Crystal record: NaPbSb (P63mc)

NaPbSb was modelled from NaGeSb (P63mc; itself a constructed crystal) by replacing Ge by Pb.

We optimised the atoms and lattice with plane-wave r2SCAN in VASP, keeping the symmetry. We then ran RPA@r2SCAN (VASP) on the result. For comparison we relaxed it with PBEsol (GPAW) and the machine-learned potential PET-OMAD-S.

Computing times, on virtual CPUs of a shared AMD EPYC server
Method | k-points | One run
r2SCAN (VASP) | 7×7×2 | not given
r2SCAN (GPAW) | 7×7×2 | 4.1 min on 4 CPUs
PBEsol (GPAW) | 7×7×2 | 82 s on 2 CPUs
rSCAN (GPAW) | 7×7×2 | 4.5 min on 4 CPUs
mTASK (VASP) | 7×7×2 | not given
HSE06 (VASP) | 4×4×1 | not given
sX-LDA (VASP) | 4×4×1 | not given
RPA@r2SCAN (VASP) | n/a | not given
PET-OMAD-S | n/a | under 1 s on 1 CPU
One run is the wall time to compute the 6-atom cell from scratch, at fixed geometry with those k-points, plus any analysis of its bands, orbitals and charges, which differs between methods. The RPA's time for a cell covers about twenty starts of its program, on the primitive cell and several k-meshes, which count as one run.

The cell's proportions changed by 25% as it relaxed. Spin-orbit coupling is left out of the properties listed below, though the crystal holds Pb and Sb. The RPA's numerical error is about 5 meV per atom in a crystal with a clear gap and 15 in one without, or at times three times that, so it doesn't resolve smaller differences.

Band gap (eV): r2SCAN gives 0.09, PBEsol gives 0.00
Formation energy (eV/atom): r2SCAN gives −0.329, PBEsol gives −0.184, RPA@r2SCAN gives −0.265, PET-OMAD-S gives −0.188
Volume per atom (Å³): r2SCAN gives 32.47, PBEsol gives 31.53, PET-OMAD-S gives 31.29
Bulk modulus (GPa): PET-OMAD-S gives 24

mTASK in the program VASP disagrees on the band gap, giving 0.82 eV.

At 0 K, PET-OMAD-S finds no imaginary vibration in a supercell of 24 atoms.

The crystal is hexagonal, P63mc (No. 186), with a = 4.581 Å, c = 10.717 Å. Its sites are Na 2b (2/3, 1/3, 0.4800); Pb 2a (0, 0, 0.1795); Sb 2b (1/3, 2/3, 0.3170).